Relaxed structures: Pm-3m MgAu(110) on C2/m NbTe2(20-1)

10 cells of MgAu(110) on 4 of NbTe2(20-1), with [1-11] along [132]; the film is strained by −0.5% and −3.8% in the plane and +1.8% along its normal. The learned potential PET-MAD placed the film on the substrate, for up to three pairs of terminations. DFT then relaxed up to 6 Å on each side of the interface, with the rest of the substrate held and the rest of the film rigid, and the same atoms of each slab alone.

The interface (50 Au, 50 Mg, 24 Nb and 48 Te atoms), relaxed in r2SCAN+rVV10:
172
Lattice="5.5174 9.7356 0 -9.1957 9.7356 0 0 0 35.84" pbc="T T F"
Te -1.844 5.496 6.621
Te 1.834 5.496 6.621
Te -7.357 8.593 6.584
Te -3.679 8.593 6.584
Te 0 8.593 6.584
Te 3.678 8.593 6.584
Te -3.683 15.231 6.621
Te -0.005 15.231 6.621
Te -0.004 2.143 7.109
Te -5.521 11.879 7.109
Te -1.843 11.879 7.109
Te 1.835 11.879 7.109
Nb -3.685 6.5 8.547
Nb -0.006 6.5 8.547
Nb 3.672 6.5 8.547
Nb -5.515 9.268 8.5
Nb -1.837 9.268 8.5
Nb 1.841 9.268 8.5
Nb -1.846 16.235 8.547
Nb -3.676 19.003 8.5
Nb -1.843 3.723 8.619
Nb 1.836 3.723 8.619
Nb -3.682 13.459 8.619
Nb -0.003 13.459 8.619
Te -7.361 10.85 9.975
Te -3.682 10.85 9.975
Te -0.004 10.85 9.975
Te 3.674 10.85 9.975
Te -3.681 4.408 10.523
Te -0.003 4.408 10.523
Te -5.521 7.465 10.466
Te -1.843 7.465 10.466
Te 1.836 7.465 10.466
Te -5.52 14.144 10.523
Te -1.842 14.144 10.523
Te -3.682 17.201 10.466
Te -0.008 1.851 13.243
Te -5.531 11.591 13.293
Te -1.874 11.612 13.338
Te 1.79 11.606 13.283
Te -7.347 8.525 13.368
Te -3.709 8.546 13.38
Te -0.057 8.57 13.367
Te 3.65 8.562 13.373
Te -1.877 5.184 13.796
Te 1.792 5.167 13.809
Te -3.696 14.896 13.85
Te -0.018 14.897 13.847
Nb -1.844 2.589 15.135
Nb -7.394 12.314 15.172
Nb -3.735 12.315 15.234
Nb -0.014 12.319 15.23
Nb -0.056 6.741 15.306
Nb 3.641 6.73 15.303
Nb -5.522 9.532 15.323
Nb -1.923 9.523 15.327
Nb 1.766 9.537 15.288
Nb -3.636 19.263 15.265
Nb -3.682 6.741 15.357
Nb -1.833 16.47 15.352
Te -0.033 4.145 16.741
Te -3.662 4.16 16.736
Te -5.584 13.878 16.746
Te -1.873 13.873 16.814
Te 3.659 10.54 17.112
Te 1.813 7.424 17.197
Te -0.019 10.526 17.226
Te -7.408 10.559 17.194
Te -3.729 17.17 17.206
Te -5.55 7.443 17.275
Te -1.832 7.409 17.255
Te -3.707 10.54 17.254
Mg -6.535 13.25 19.521
Mg -2.743 4.37 19.569
Mg -2.491 15.101 19.622
Mg -1.253 12.258 19.668
Au -0.031 3.957 19.873
Mg 1.374 6.373 19.877
Mg -3.977 7.345 19.884
Mg 0.024 9.287 19.888
Mg -5.306 10.273 19.855
Mg 4.08 11.252 19.86
Mg -3.797 18.077 19.925
Au -7.943 10.849 20.044
Au -1.324 6.794 20.06
Au 1.402 11.754 20.147
Au -6.653 7.794 20.157
Au 2.719 8.819 20.182
Au -2.649 9.836 20.171
Au -3.926 12.743 20.162
Au 0.157 14.632 20.154
Au -5.136 15.567 20.177
Au -2.078 3.001 22.182
Au 2 4.882 22.198
Au -3.309 5.828 22.166
Au 0.689 7.814 22.242
Au -4.647 8.816 22.225
Au 4.735 9.819 22.25
Au -0.627 10.787 22.208
Au -5.973 11.785 22.157
Au -1.877 13.678 22.189
Au -3.133 16.562 22.216
Mg 0.574 2.52 22.264
Mg -0.657 5.368 22.269
Mg -1.977 8.296 22.323
Mg -7.315 9.328 22.312
Mg -5.983 6.372 22.363
Mg 3.379 7.346 22.353
Mg 2.05 10.278 22.354
Mg -3.295 11.258 22.371
Mg 0.777 13.181 22.362
Mg -4.535 14.161 22.385
Au -0.046 3.94 24.606
Mg -2.712 4.427 24.606
Mg 1.334 6.374 24.606
Au -1.333 6.861 24.606
Mg -4 7.347 24.606
Au -6.667 7.834 24.606
Au 2.713 8.808 24.606
Mg 0.046 9.294 24.606
Au -2.621 9.781 24.606
Mg -5.287 10.268 24.606
Au -7.954 10.755 24.606
Mg 4.092 11.242 24.606
Au 1.426 11.728 24.606
Mg -1.241 12.215 24.606
Au -3.908 12.702 24.606
Mg -6.575 13.189 24.606
Au 0.138 14.649 24.606
Mg -2.528 15.136 24.606
Au -5.195 15.623 24.606
Mg -3.816 18.057 24.606
Mg 0.594 2.479 26.924
Au -2.072 2.967 26.948
Au 1.974 4.914 26.948
Mg -0.693 5.4 26.924
Au -3.36 5.888 26.948
Mg 3.353 7.347 26.924
Au 0.687 7.835 26.948
Mg -1.981 8.32 26.924
Au -4.647 8.809 26.948
Mg -7.314 9.294 26.924
Au 4.733 9.782 26.948
Mg 2.065 10.268 26.924
Au -0.601 10.756 26.948
Mg -3.268 11.241 26.924
Au -5.934 11.729 26.948
Mg 0.778 13.188 26.924
Au -1.888 13.676 26.948
Mg -4.556 14.162 26.924
Mg -0.509 16.109 26.924
Au -3.176 16.597 26.948
Au -0.055 3.937 29.158
Au -1.342 6.858 29.158
Au -6.676 7.832 29.158
Au 2.704 8.805 29.158
Au -2.63 9.779 29.158
Au -7.963 10.752 29.158
Au 1.416 11.726 29.158
Au -3.917 12.699 29.158
Au 0.129 14.646 29.158
Au -5.205 15.62 29.158
Mg -2.723 4.424 29.375
Mg 1.323 6.371 29.375
Mg -4.01 7.344 29.375
Mg 0.036 9.291 29.375
Mg -5.298 10.265 29.375
Mg 4.082 11.239 29.375
Mg -1.252 12.212 29.375
Mg -6.585 13.186 29.375
Mg -2.539 15.133 29.375
Mg -3.826 18.053 29.375

The strained slab of Pm-3m MgAu(110) alone (50 Au and 50 Mg atoms), relaxed in r2SCAN+rVV10:
100
Lattice="5.5174 9.7356 0 -9.1957 9.7356 0 0 0 23.04" pbc="T T F"
Mg -1.444 1.527 6.732
Mg -2.736 4.443 6.733
Mg 1.315 6.395 6.734
Mg -4.021 7.366 6.734
Mg 0.02 9.311 6.732
Mg -5.309 10.287 6.733
Mg -1.261 12.234 6.733
Mg -6.598 13.206 6.733
Mg -2.549 15.155 6.734
Mg -3.841 18.073 6.734
Au -0.068 3.963 6.978
Au -1.354 6.875 6.977
Au -6.69 7.854 6.978
Au 2.689 8.834 6.978
Au -2.644 9.803 6.978
Au -7.975 10.771 6.977
Au 1.405 11.742 6.977
Au -3.929 12.72 6.978
Au 0.116 14.668 6.978
Au -5.216 15.638 6.977
Mg 0.579 2.499 9.228
Au -2.087 2.986 9.169
Au 1.959 4.933 9.169
Mg -0.708 5.42 9.23
Au -3.376 5.907 9.17
Mg 3.337 7.367 9.226
Au 0.671 7.855 9.169
Mg -1.996 8.341 9.227
Au -4.663 8.827 9.169
Mg -7.329 9.315 9.229
Au 4.717 9.801 9.169
Mg 2.05 10.288 9.231
Au -0.617 10.775 9.169
Mg -3.284 11.261 9.23
Au -5.95 11.749 9.17
Mg 0.763 13.208 9.228
Au -1.903 13.694 9.169
Mg -4.57 14.182 9.229
Mg -0.525 16.129 9.228
Au -3.192 16.617 9.171
Mg -1.443 1.526 11.527
Au -0.064 3.96 11.527
Mg -2.73 4.447 11.527
Mg 1.316 6.394 11.527
Au -1.351 6.88 11.527
Mg -4.018 7.367 11.527
Au -6.684 7.854 11.527
Au 2.695 8.828 11.527
Mg 0.029 9.314 11.527
Au -2.638 9.801 11.527
Mg -5.305 10.288 11.527
Au -7.972 10.775 11.527
Au 1.408 11.748 11.527
Mg -1.259 12.235 11.527
Au -3.926 12.722 11.527
Mg -6.593 13.209 11.527
Au 0.12 14.669 11.527
Mg -2.546 15.156 11.527
Au -5.213 15.643 11.527
Mg -3.834 18.076 11.527
Mg 0.576 2.499 13.845
Mg -0.711 5.42 13.845
Mg 3.335 7.367 13.845
Mg -1.998 8.34 13.845
Mg -7.332 9.314 13.845
Mg 2.048 10.287 13.845
Mg -3.286 11.261 13.845
Mg 0.76 13.208 13.845
Mg -4.573 14.182 13.845
Mg -0.527 16.129 13.845
Au -2.09 2.987 13.868
Au 1.956 4.934 13.868
Au -3.377 5.908 13.868
Au 0.669 7.855 13.868
Au -4.665 8.829 13.868
Au 4.715 9.802 13.868
Au -0.619 10.776 13.868
Au -5.952 11.749 13.868
Au -1.906 13.696 13.868
Au -3.193 16.617 13.868
Au -0.073 3.957 16.078
Au -1.36 6.878 16.078
Au -6.694 7.851 16.078
Au 2.686 8.825 16.078
Au -2.648 9.799 16.078
Au -7.981 10.772 16.078
Au 1.399 11.746 16.078
Au -3.935 12.719 16.078
Au 0.111 14.666 16.078
Au -5.222 15.64 16.078
Mg -2.741 4.444 16.295
Mg 1.305 6.391 16.295
Mg -4.028 7.364 16.295
Mg 0.018 9.311 16.295
Mg -5.316 10.285 16.295
Mg 4.064 11.258 16.295
Mg -1.269 12.232 16.295
Mg -6.603 13.206 16.295
Mg -2.557 15.153 16.295
Mg -3.844 18.073 16.295
